Relaxed structures: amorphous Hf79Ti21 oxide

A learned potential made each cell by melting and quenching, and DFT then relaxed it at 0 K.

A cell of the glass, with its volume free (Hf26O66Ti7), relaxed in r2SCAN+rVV10:
99
Lattice="10.6912 0 0 0 10.6912 0 0 0 10.6912" pbc="T T T"
Hf 10.396 2.608 0.126
O 3.97 1.663 0.164
O 0.9 4.263 0.478
O 3.578 9.804 0.503
O 8.623 6.209 0.801
O 8.975 8.73 0.782
O 3.372 4.321 1.055
O 1.04 9.558 1.141
O 1.317 1.611 1.319
Hf 4.936 0.264 1.476
O 5.832 5.757 1.515
O 9.026 3.19 1.646
O 3.191 7.351 1.632
O 6.603 9.696 1.7
Hf 7.632 4.699 1.794
O 0.255 6.694 1.822
Ti 2.595 2.898 2.012
O 9.41 0.583 2.372
Hf 9.125 7.549 2.425
Hf 4.112 5.735 2.462
Ti 1.617 7.744 2.647
Ti 0.308 10.482 2.627
O 6.306 1.264 2.697
O 3.745 1.551 2.879
O 1.365 3.535 3.061
Hf 8.33 2.017 3.235
O 4.607 9.806 3.179
O 6.731 3.533 3.252
O 10.647 8.724 3.272
O 8.083 6.022 3.357
O 3.913 3.949 3.581
O 7.849 8.497 3.65
O 2.307 6.268 3.708
O 1.424 0.483 3.781
Hf 6.538 10.033 3.819
Ti 5.241 2.543 3.896
O 5.01 6.818 3.989
O 2.446 8.7 4.012
O 9.429 2.941 4.523
Hf 3.212 10.591 4.506
Hf 1.919 4.47 4.709
O 7.634 0.84 4.775
Hf 6.9 6.927 4.848
O 5.104 0.791 5.002
Hf 3.367 7.273 5.342
O 0.243 5.241 5.532
O 6.398 8.904 5.576
O 5.474 3.016 5.742
O 6.767 5.207 5.711
O 1.468 3.016 5.938
O 3.348 5.265 5.91
O 3.754 9.178 6.041
O 2.22 0.431 6.346
Hf 10.047 3.387 6.273
O 8.999 7.545 6.402
Hf 6.598 1.35 6.493
O 5.051 6.911 6.619
O 1.621 7.596 6.637
Hf 5.172 4.788 6.803
O 8.321 2.41 7.125
O 8.177 10.592 7.08
Hf 10.608 6.364 7.204
O 9.17 4.833 7.41
Hf 5.448 8.776 7.358
Hf 2.106 9.42 7.465
O 0.046 1.884 7.578
Hf 2.129 2.12 7.612
Ti 8.75 8.899 7.57
O 5.484 0.132 7.677
O 10.558 9.691 7.824
O 3.534 3.556 8.116
Ti 9.362 0.872 8.295
O 6.46 5.193 8.343
O 6.099 2.473 8.377
O 0.983 5.139 8.419
O 7.124 8.343 8.449
O 3.77 8.522 8.42
O 3.147 0.597 8.653
Hf 7.925 3.747 8.756
O 10.023 7.396 9.065
Ti 4.979 1.284 9.176
O 8.693 10.002 9.39
O 1.748 9.234 9.502
O 8.717 1.962 9.632
O 1.622 2.549 9.573
Hf 2.445 4.574 9.714
O 4.068 5.907 9.672
O 9.532 4.253 9.872
O 0.093 0.593 9.982
Hf 5.945 5.939 10.134
Hf 10.454 9.234 10.085
O 6.043 0.259 10.273
O 1.739 6.634 10.268
Hf 3.299 7.927 10.297
Hf 2.174 0.474 10.498
O 5.602 7.912 10.461
Hf 7.153 9.245 10.549
O 6.954 4.183 10.601
Hf 10.518 5.891 10.572

A cell of the glass, with its volume free (Hf26O66Ti7), relaxed in r2SCAN+rVV10:
99
Lattice="10.6201 0 0 0 10.6201 0 0 0 10.6201" pbc="T T T"
O 10.01 7.688 0.08
O 9.63 10.435 0.148
O 2.13 4.259 0.175
O 9.941 4.929 0.152
Hf 5.614 8.274 0.311
O 7.238 1.206 0.56
Hf 8.504 6.441 0.613
O 1.952 6.906 0.896
O 10.409 2.27 1.092
O 5.513 3.142 1.056
O 4.335 5.29 1.105
Hf 5.241 0.953 1.202
O 1.696 9.33 1.3
O 7.831 4.215 1.564
O 6.647 6.719 1.606
Ti 2.559 5.457 1.728
Hf 1.195 0.729 1.834
Hf 8.405 10.37 1.789
O 6.398 9.784 2.009
O 3.236 0.951 2.065
Hf 10.032 3.998 2.117
O 4.501 8.21 2.142
Hf 5.903 4.806 2.329
O 9.448 6.027 2.401
O 1.187 4.683 2.708
Ti 2.672 8.385 2.661
O 10.214 10.616 2.919
O 8.369 8.503 2.957
O 8.132 1.268 3.106
O 5.342 1.469 3.194
O 2.871 6.603 3.298
Hf 6.322 8.107 3.287
O 1.347 1.939 3.495
O 3.68 4.029 3.543
O 0.917 8.271 3.641
Hf 3.38 2.076 3.784
O 5.889 6.151 3.946
Hf 9.825 7.297 3.868
O 6.612 3.616 3.989
O 9.686 3.452 4.064
O 2.917 9.574 4.082
Ti 6.808 1.791 4.288
Hf 9.989 1.425 4.44
Hf 2.367 5.297 4.802
O 8.386 6.407 5.047
O 6.582 8.959 5.123
O 0.388 6.033 5.162
Ti 1.41 9.33 5.162
Hf 6.876 5.042 5.441
O 0.839 0.384 5.522
O 5.659 1.164 5.608
O 8.262 1.172 5.562
O 1.39 3.803 5.722
O 9.883 8.461 5.734
O 3.354 2.039 5.788
Ti 10.128 4.281 5.923
O 8.282 3.897 6.426
O 3.125 6.07 6.374
Hf 7.935 7.969 6.384
O 10.253 2.402 6.453
O 1.866 8.34 6.605
O 5.521 4.256 6.672
Hf 5.742 10.08 6.789
O 6.625 6.524 6.88
O 4.536 8.577 6.947
Hf 1.689 2.133 6.979
Hf 4.93 2.409 7.24
Hf 0.248 7.263 7.273
Ti 8.448 1.874 7.379
O 10.435 5.233 7.543
O 4.333 0.47 7.816
O 6.755 1.479 7.768
O 7.331 9.352 7.773
Hf 3.459 7.306 7.975
O 8.979 7.423 8.037
O 9.319 0.408 8.2
O 1.463 0.585 8.184
O 3.246 2.92 8.226
Hf 5.976 5.503 8.475
O 0.767 3.011 8.703
O 0.293 8.854 8.741
O 4.007 5.379 8.875
O 1.498 6.64 8.869
O 5.827 3.477 9.099
O 8.825 2.68 9.187
O 5.317 7.353 9.224
Hf 8.952 9.182 9.19
Hf 3.121 0.149 9.362
Hf 0.706 4.816 9.413
O 2.807 8.739 9.413
Hf 10.525 1.389 9.592
O 7.412 5.35 9.864
Hf 3.974 3.705 10.136
O 4.093 1.697 10.301
Ti 1.18 8.204 10.34
O 1.624 0.918 10.542
Hf 7.356 3.138 10.471
O 4.811 10.002 10.517
O 7.619 8.458 10.604

A cell of the glass, with its volume free (Hf26O66Ti7), relaxed in r2SCAN+rVV10:
99
Lattice="10.5477 0 0 0 10.5477 0 0 0 10.5477" pbc="T T T"
O 3.669 3.714 0.114
O 4.966 0.315 0.222
O 0.684 2.859 0.233
O 0.907 0.077 0.392
Ti 2.03 4.386 0.358
O 3.135 6.078 0.354
Hf 9.977 9.157 0.491
Hf 7.228 1.29 0.556
O 1.035 7.959 0.561
O 9.277 5.336 0.715
O 5.758 2.647 0.942
O 8.613 2.801 0.871
Hf 2.95 0.111 1.068
Ti 4.794 5.079 1.098
O 9.001 0.273 1.428
Ti 10.459 1.788 1.633
O 6.82 5.508 1.787
O 1.878 4.341 2.144
O 9.307 8.359 2.249
O 6.339 8.597 2.249
Hf 8.529 4.333 2.275
O 6.618 0.784 2.392
O 1.355 1.099 2.504
O 4.626 6.499 2.598
O 3.781 1.288 2.706
O 10.259 3.198 2.749
O 4.685 4 2.716
Ti 5.332 2.182 2.827
O 3.178 9.43 2.75
Hf 7.768 9.7 3.035
Hf 4.763 8.386 3.385
O 1.44 6.448 3.47
Ti 0.9 4.761 3.619
O 9.596 5.585 3.553
O 7.121 3.698 3.692
Hf 10.424 7.616 3.856
Hf 5.646 5.342 3.965
Hf 2.364 0.368 4.147
O 0.733 9.453 4.12
O 8.551 0.746 4.185
O 5.742 1.771 4.626
O 6.173 9.54 4.642
O 8.696 8.645 4.673
O 7.313 6.255 4.812
O 9.472 3.494 5.068
O 5.076 7.207 5.065
O 0.821 1.239 5.217
Hf 7.648 2.297 5.208
O 1.544 4.039 5.355
Hf 9.839 10.337 5.445
O 4.442 4.67 5.476
O 3.432 9.58 5.458
O 3.449 1.539 5.562
O 10.466 6.46 5.732
Hf 8.803 5.317 5.779
Hf 7.011 8.042 5.988
O 2.331 7.005 6.106
Hf 5.11 0.287 6.16
Ti 0.197 2.734 6.223
Hf 3.251 3.302 6.482
O 7.409 3.895 6.532
O 9.362 1.477 6.598
O 0.282 9.007 6.583
O 6.846 1.176 6.717
Hf 4.177 6.428 6.763
Hf 2.253 8.856 6.976
O 8.352 9.608 6.971
O 8.382 6.985 7.11
O 5.727 8.999 7.213
Hf 1.114 5.745 7.308
O 10.077 4.402 7.408
O 5.96 6.08 7.489
O 1.537 2.57 7.584
O 2.948 5.05 7.643
O 4.677 3.179 7.921
Hf 9.574 8.309 8.035
O 1.924 10.383 8.115
O 4.651 0.524 8.153
Hf 8.142 0.803 8.227
Hf 6.406 4.288 8.217
O 3.604 7.888 8.283
O 0.995 7.472 8.427
O 9.567 2.089 9.022
Hf 0.945 1.132 9.142
O 8.075 5.05 9.084
O 9.866 10.112 9.056
O 6.836 2.296 9.19
Hf 5.193 9.293 9.288
O 0.942 5.071 9.487
Hf 4.634 2.046 9.661
Hf 9.72 4.038 9.66
O 7.205 10.31 9.678
O 8.948 7.786 9.927
Ti 2.374 7.515 10.039
O 6.163 7.773 10.032
O 2.762 1.465 10.067
O 5.749 5.124 10.085
Hf 7.461 6.392 10.534
O 3.403 8.975 10.506

A cell of the glass, with its volume free (Hf26O66Ti7), relaxed in r2SCAN+rVV10:
99
Lattice="10.6557 0 0 0 10.6557 0 0 0 10.6557" pbc="T T T"
Hf 2.042 2.088 0.163
Ti 3.309 6.791 0.318
O 7.996 10.193 0.414
O 1.317 6.901 0.492
O 9.381 5.086 0.636
O 6.736 5.079 0.757
Hf 4.738 4.013 0.926
Hf 0.775 5.004 0.9
Hf 6.711 0.982 0.977
O 0.958 0.565 1.084
O 8.107 2.429 1.298
O 2.955 5.174 1.265
O 3.597 8.287 1.474
O 3.595 2.263 1.577
O 5.153 10.434 1.642
Hf 9.981 1.795 1.697
O 0.905 3.103 1.69
Ti 0.085 9.555 1.693
Hf 8.093 6.436 1.877
O 9.819 7.828 1.927
O 6.662 7.707 2.261
O 9.571 10.637 2.468
O 0.205 5.41 2.834
O 6.188 1.844 2.91
O 4.866 4.154 2.967
Hf 5.014 8.39 3.013
O 1.172 8.963 3.108
Hf 4.186 1.217 3.202
O 7.456 4.912 3.434
O 4.299 6.672 3.469
O 9.674 2.518 3.653
Hf 0.036 7.222 3.745
O 8.687 6.988 3.844
Ti 6.388 3.508 3.916
O 2.244 1.07 4.002
O 4.041 9.948 4.029
Hf 0.26 4.015 4.312
Hf 3.764 5.136 4.48
O 1.985 6.473 4.479
O 2.194 3.788 4.572
Hf 2.102 9.807 4.723
O 4.395 2.352 4.865
O 5.944 8.04 4.988
Hf 7.238 6.468 5.083
O 5.679 4.834 5.335
O 10.326 5.562 5.393
O 9.282 10.408 5.395
Hf 9.018 1.682 5.479
O 7.27 2.734 5.455
O 0.555 8.328 5.486
Hf 2.616 2.138 5.855
O 10.613 2.783 6.029
O 3.164 8.564 6.126
Ti 2.056 7.008 6.196
O 1.652 0.343 6.312
O 8.594 7.531 6.339
O 7.857 5.103 6.466
O 3.365 5.736 6.508
Hf 5.218 8.709 6.812
Hf 9.727 9.11 6.776
O 6.484 10.312 6.832
Ti 6.496 3.908 7.035
Hf 9.569 5.909 7.3
O 3.715 1.273 7.37
O 1.912 3.392 7.388
O 9.057 1.463 7.544
O 0.955 6.34 7.57
O 4.731 3.824 7.69
O 6.058 7.201 7.72
O 6.675 2.239 7.931
O 0.802 9.218 7.89
Ti 7.357 0.474 8.12
Hf 2.41 10.479 8.246
Hf 0.024 2.698 8.271
Hf 2.99 4.737 8.445
O 4.261 9.51 8.371
O 8.537 9.683 8.409
O 9.499 4.32 8.532
O 9.643 7.382 8.732
O 7.004 4.651 8.792
Hf 4.831 2.002 8.877
O 1.257 1.295 9.041
O 2.743 6.679 9.139
Hf 0.954 7.758 9.299
O 6.109 0.338 9.589
Hf 6.275 6.406 9.585
O 1.269 4.014 9.814
O 3.56 3.243 9.865
O 3.516 0.776 9.991
O 2.356 9.158 9.959
O 4.555 5.408 10.058
Ti 8.717 8.857 10.079
O 9.775 2.383 10.204
Hf 8.205 3.794 10.306
O 5.023 7.783 10.263
O 10.451 9.128 10.484
Hf 4.257 9.585 10.531
O 5.997 2.648 10.618
O 7.802 7.326 10.574
